Relaxed structures: Fm-3m Ag(100) on Fm-3m CsF(100)

2 cells of Ag(100) on 1 of CsF(100), with [010] along [011]; the film is strained by +3.1% and +3.1% in the plane and −4.2% along its normal. The learned potential PET-MAD placed the film on the substrate, for up to three pairs of terminations. DFT then relaxed up to 6 Å on each side of the interface, with the rest of the substrate held and the rest of the film rigid, and the same atoms of each slab alone.

The interface (Ag12Cs7F7), relaxed in r2SCAN+rVV10:
26
Lattice="4.2077 0 0 0 4.2077 0 0 0 44.8" pbc="T T F"
Cs 4.205 0.002 7.071
F 2.099 2.104 7.182
F 4.207 0.008 10.015
Cs 2.111 2.112 10.085
Cs 0 0 13.074
F 2.104 2.104 13.074
F 0 0 16.049
Cs 2.104 2.104 16.049
Cs 0 0 19.025
F 2.104 2.104 19.025
Cs 2.115 2.102 22.015
F 0.01 4.206 21.975
Cs 0.029 4.202 24.906
F 2.136 2.101 25.025
Ag 2.157 2.126 27.968
Ag 0.055 0.023 28.185
Ag 2.159 0.023 30.002
Ag 0.055 2.127 30.002
Ag 0.055 0.023 31.931
Ag 2.159 2.127 31.931
Ag 2.159 0.023 33.905
Ag 0.055 2.127 33.905
Ag 0.052 0.022 35.868
Ag 2.156 2.126 35.868
Ag 2.155 0.024 37.781
Ag 0.051 2.128 37.781

The strained slab of Fm-3m Ag(100) alone (Ag12), relaxed in r2SCAN+rVV10:
12
Lattice="4.2077 0 0 0 4.2077 0 0 0 23.04" pbc="T T F"
Ag 0.059 0.026 6.679
Ag 2.163 2.13 6.679
Ag 2.164 0.026 8.597
Ag 0.06 2.129 8.597
Ag 0.061 0.025 10.524
Ag 2.164 2.129 10.524
Ag 2.165 0.025 12.493
Ag 0.061 2.129 12.493
Ag 0.058 0.024 14.457
Ag 2.162 2.128 14.457
Ag 2.161 0.026 16.369
Ag 0.057 2.13 16.369
